Relaxed structures: I4/mmm Ba2ZnN2(001) on F-43m GaAs(110)

4 cells of Ba2ZnN2(001) on 3 of GaAs(110), with [1-10] along [001]; the film is strained by +2.2% and −3.6% in the plane and +1.1% along its normal. The learned potential PET-MAD placed the film on the substrate, for up to three pairs of terminations. DFT then relaxed up to 6 Å on each side of the interface, with the rest of the substrate held and the rest of the film rigid, and the same atoms of each slab alone.

The interface (36 As, 32 Ba, 36 Ga, 32 N and 16 Zn atoms), relaxed in r2SCAN+rVV10:
152
Lattice="0 5.6497 0 -11.9848 0 0 0 0 64" pbc="T T F"
As -7.998 1.229 7.286
As -4.003 1.229 7.286
As -0.008 1.229 7.286
Ga -9.995 2.421 7.955
Ga -6 2.421 7.955
Ga -2.005 2.421 7.955
Ga -7.991 0.015 9.439
Ga -3.996 0.015 9.439
Ga -0.001 0.015 9.439
As -9.99 4.246 9.539
As -5.995 4.246 9.539
As -2 4.246 9.539
As -7.991 1.387 11.505
As -3.996 1.387 11.505
As -0.001 1.387 11.505
Ga -9.987 2.811 11.537
Ga -5.992 2.811 11.537
Ga -1.998 2.811 11.537
Ga -7.99 0 13.518
Ga -3.995 0 13.518
Ga 0 0 13.518
As -9.987 4.237 13.518
As -5.992 4.237 13.518
As -1.997 4.237 13.518
As -7.99 1.412 15.516
As -3.995 1.412 15.516
As 0 1.412 15.516
Ga -9.987 2.825 15.516
Ga -5.992 2.825 15.516
Ga -1.997 2.825 15.516
Ga -7.99 0 17.513
Ga -3.995 0 17.513
Ga 0 0 17.513
As -9.987 4.237 17.513
As -5.992 4.237 17.513
As -1.997 4.237 17.513
As -7.99 1.412 19.511
As -3.995 1.412 19.511
As 0 1.412 19.511
Ga -9.987 2.825 19.511
Ga -5.992 2.825 19.511
Ga -1.997 2.825 19.511
Ga -7.99 0 21.508
Ga -3.995 0 21.508
Ga 0 0 21.508
As -9.987 4.237 21.508
As -5.992 4.237 21.508
As -1.997 4.237 21.508
As -7.99 1.412 23.506
As -3.995 1.412 23.506
As 0 1.412 23.506
Ga -9.987 2.825 23.506
Ga -5.992 2.825 23.506
Ga -1.997 2.825 23.506
As -9.986 4.214 25.533
As -5.998 4.214 25.533
As -1.998 4.22 25.526
Ga -11.979 5.631 25.489
Ga -7.992 5.635 25.484
Ga -4.003 5.628 25.486
As -11.972 1.407 27.494
As -7.996 1.41 27.486
As -4.01 1.408 27.489
Ga -1.998 2.817 27.545
Ga -9.981 2.867 27.6
Ga -6.005 2.856 27.593
Ga -7.997 5.161 28.945
Ga -3.998 5.206 29.015
Ga -0.007 5.197 29.011
As -2.008 4.025 29.695
As -9.996 4.081 29.774
As -5.992 4.076 29.76
Ba -10.929 2.23 32.745
Ba -4.989 2.253 32.713
Ba -7.958 4.983 32.781
Ba -1.934 5.014 32.902
N -7.534 2.189 33.319
N -10.523 4.984 33.344
N -4.539 4.971 33.329
N -1.48 2.178 33.381
Zn -7.999 2.196 35.052
Zn -2 2.201 35.091
Zn -10.991 5.033 35.072
Zn -5.01 5.034 35.057
N -8.291 2.212 36.859
N -2.313 2.218 36.89
N -11.3 5.048 36.875
N -5.304 5.051 36.865
Ba -11.098 2.214 36.958
Ba -5.11 2.215 36.958
Ba -8.101 5.036 36.972
Ba -2.117 5.038 36.993
Ba -8.137 2.215 39.459
Ba -2.144 2.215 39.459
Ba -11.133 5.04 39.459
Ba -5.14 5.04 39.459
N -11.134 2.213 39.669
N -5.142 2.213 39.669
N -8.138 5.038 39.669
N -2.146 5.038 39.669
Zn -11.134 2.215 41.495
Zn -5.142 2.215 41.495
Zn -8.138 5.04 41.495
Zn -2.145 5.04 41.495
N -11.133 2.215 43.32
N -5.141 2.215 43.32
N -8.137 5.04 43.32
N -2.145 5.04 43.32
Ba -8.136 2.216 43.529
Ba -2.144 2.216 43.529
Ba -11.133 5.041 43.529
Ba -5.14 5.041 43.529
Ba -11.133 2.215 45.986
Ba -5.14 2.215 45.986
Ba -8.137 5.04 45.986
Ba -2.144 5.04 45.986
N -8.138 2.213 46.197
N -2.146 2.213 46.197
N -11.134 5.038 46.197
N -5.142 5.038 46.197
Zn -8.138 2.215 48.022
Zn -2.145 2.215 48.022
Zn -11.134 5.04 48.022
Zn -5.142 5.04 48.022
N -8.137 2.215 49.847
N -2.145 2.215 49.847
N -11.133 5.04 49.847
N -5.141 5.04 49.847
Ba -11.133 2.216 50.056
Ba -5.14 2.216 50.056
Ba -8.136 5.041 50.056
Ba -2.144 5.041 50.056
Ba -8.139 2.215 52.496
Ba -2.146 2.215 52.496
Ba -11.135 5.04 52.496
Ba -5.142 5.04 52.496
N -11.138 2.216 52.657
N -5.146 2.216 52.657
N -8.142 5.041 52.657
N -2.15 5.041 52.657
Zn -11.126 2.213 54.473
Zn -5.133 2.213 54.473
Zn -8.13 5.038 54.473
Zn -2.137 5.038 54.473
N -11.109 2.207 56.278
N -5.116 2.207 56.278
N -8.113 5.032 56.278
N -2.12 5.032 56.278
Ba -8.118 2.215 56.693
Ba -2.125 2.215 56.693
Ba -11.114 5.04 56.693
Ba -5.121 5.04 56.693

The strained slab of I4/mmm Ba2ZnN2(001) alone (32 Ba, 32 N and 16 Zn atoms), relaxed in r2SCAN+rVV10:
80
Lattice="0 5.6497 0 -11.9848 0 0 0 0 38.4" pbc="T T F"
Ba -11.008 2.221 7.319
Ba -5.015 2.221 7.32
Ba -8.011 5.048 7.32
Ba -2.018 5.043 7.32
N -7.589 2.211 7.697
N -1.596 2.219 7.696
N -10.586 5.041 7.696
N -4.592 5.037 7.697
Zn -8.049 2.223 9.45
Zn -2.057 2.223 9.45
Zn -11.046 5.048 9.449
Zn -5.053 5.047 9.45
N -8.344 2.228 11.244
N -2.352 2.226 11.244
N -11.34 5.052 11.244
N -5.348 5.053 11.244
Ba -11.143 2.226 11.429
Ba -5.151 2.226 11.429
Ba -8.147 5.051 11.43
Ba -2.155 5.051 11.429
Ba -8.178 2.228 13.877
Ba -2.186 2.228 13.877
Ba -11.175 5.052 13.877
Ba -5.182 5.052 13.877
N -11.176 2.225 14.088
N -5.183 2.225 14.088
N -8.18 5.05 14.088
N -2.187 5.05 14.088
Zn -11.176 2.227 15.913
Zn -5.183 2.227 15.913
Zn -8.179 5.052 15.913
Zn -2.187 5.052 15.913
N -11.175 2.227 17.738
N -5.183 2.227 17.738
N -8.179 5.052 17.738
N -2.186 5.052 17.738
Ba -8.178 2.229 17.947
Ba -2.186 2.229 17.947
Ba -11.174 5.054 17.947
Ba -5.182 5.054 17.947
Ba -11.175 2.228 20.405
Ba -5.182 2.228 20.405
Ba -8.178 5.052 20.405
Ba -2.186 5.052 20.405
N -8.18 2.225 20.615
N -2.187 2.225 20.615
N -11.176 5.05 20.615
N -5.183 5.05 20.615
Zn -8.179 2.227 22.44
Zn -2.187 2.227 22.44
Zn -11.176 5.052 22.44
Zn -5.183 5.052 22.44
N -8.179 2.227 24.265
N -2.186 2.227 24.265
N -11.175 5.052 24.265
N -5.183 5.052 24.265
Ba -11.174 2.229 24.474
Ba -5.182 2.229 24.474
Ba -8.178 5.054 24.474
Ba -2.186 5.054 24.474
Ba -8.18 2.227 26.915
Ba -2.188 2.227 26.915
Ba -11.176 5.052 26.915
Ba -5.184 5.052 26.915
N -11.18 2.229 27.075
N -5.188 2.229 27.075
N -8.184 5.054 27.075
N -2.191 5.054 27.075
Zn -11.167 2.225 28.891
Zn -5.175 2.225 28.891
Zn -8.171 5.05 28.891
Zn -2.179 5.05 28.891
N -11.15 2.219 30.696
N -5.158 2.219 30.696
N -8.154 5.044 30.696
N -2.162 5.044 30.696
Ba -8.159 2.228 31.111
Ba -2.167 2.228 31.111
Ba -11.155 5.053 31.111
Ba -5.163 5.053 31.111
